Relaxed crystal structures

KCdCl3 (Pnma), relaxed in HSE06+D3:
{"group": "Pnma", "cell": {"a": 8.651, "b": 3.972, "c": 14.443}, "sites": [["K", "4c", 0.0772, 0.25, 0.1773], ["Cd", "4c", 0.3282, 0.25, 0.9437], ["Cl", "4c", 0.2029, 0.25, 0.7872], ["Cl", "4c", 0.3368, 0.25, 0.5103], ["Cl", "4c", 0.4778, 0.25, 0.1038]]}

CsSnI3 (Pnma), relaxed in HSE06+D3:
{"group": "Pnma", "cell": {"a": 10.258, "b": 4.646, "c": 17.502}, "sites": [["Cs", "4c", 0.0851, 0.25, 0.1696], ["Sn", "4c", 0.3453, 0.25, 0.9388], ["I", "4c", 0.2041, 0.25, 0.7905], ["I", "4c", 0.3357, 0.25, 0.4994], ["I", "4c", 0.4653, 0.25, 0.1185]]}

TlHgCl3 (Pnma), relaxed in HSE06+D3:
{"group": "Pnma", "cell": {"a": 9.125, "b": 4.304, "c": 14.132}, "sites": [["Tl", "4c", 0.0537, 0.25, 0.1701], ["Hg", "4c", 0.328, 0.25, 0.9521], ["Cl", "4c", 0.2295, 0.25, 0.7946], ["Cl", "4c", 0.3416, 0.25, 0.5131], ["Cl", "4c", 0.4561, 0.25, 0.1023]]}

PbHfS3 (Pnma), relaxed in HSE06+D3:
{"group": "Pnma", "cell": {"a": 8.77, "b": 3.719, "c": 13.725}, "sites": [["Pb", "4c", 0.0029, 0.25, 0.175], ["Hf", "4c", 0.1675, 0.25, 0.552], ["S", "4c", 0.0149, 0.25, 0.3934], ["S", "4c", 0.1646, 0.25, 0.9901], ["S", "4c", 0.2767, 0.25, 0.7178]]}

RbCdCl3 (Pnma), relaxed in HSE06+D3:
{"group": "Pnma", "cell": {"a": 8.83, "b": 4.006, "c": 14.87}, "sites": [["Rb", "4c", 0.076, 0.25, 0.174], ["Cd", "4c", 0.3339, 0.25, 0.9429], ["Cl", "4c", 0.2115, 0.25, 0.7908], ["Cl", "4c", 0.3308, 0.25, 0.5041], ["Cl", "4c", 0.4735, 0.25, 0.1008]]}

TlCdCl3 (Pnma), relaxed in HSE06+D3:
{"group": "Pnma", "cell": {"a": 8.898, "b": 3.98, "c": 14.925}, "sites": [["Tl", "4c", 0.0722, 0.25, 0.1745], ["Cd", "4c", 0.3348, 0.25, 0.943], ["Cl", "4c", 0.2129, 0.25, 0.7904], ["Cl", "4c", 0.3299, 0.25, 0.5028], ["Cl", "4c", 0.4742, 0.25, 0.1007]]}

MgInBr3 (Pnma), relaxed in HSE06+D3:
{"group": "Pnma", "cell": {"a": 9.286, "b": 3.897, "c": 15.091}, "sites": [["Mg", "4c", 0.1609, 0.25, 0.056], ["In", "4c", 0.4547, 0.25, 0.8245], ["Br", "4c", 0.0255, 0.25, 0.8979], ["Br", "4c", 0.1721, 0.25, 0.4977], ["Br", "4c", 0.2758, 0.25, 0.2117]]}

Mg(OH)2 (P-3m1), relaxed in HSE06+D3:
{"group": "P-3m1", "cell": {"a": 3.12, "c": 4.582}, "sites": [["Mg", "1a", 0, 0, 0], ["O", "2d", "1/3", "2/3", 0.2259], ["H", "2d", "1/3", "2/3", 0.4346]]}
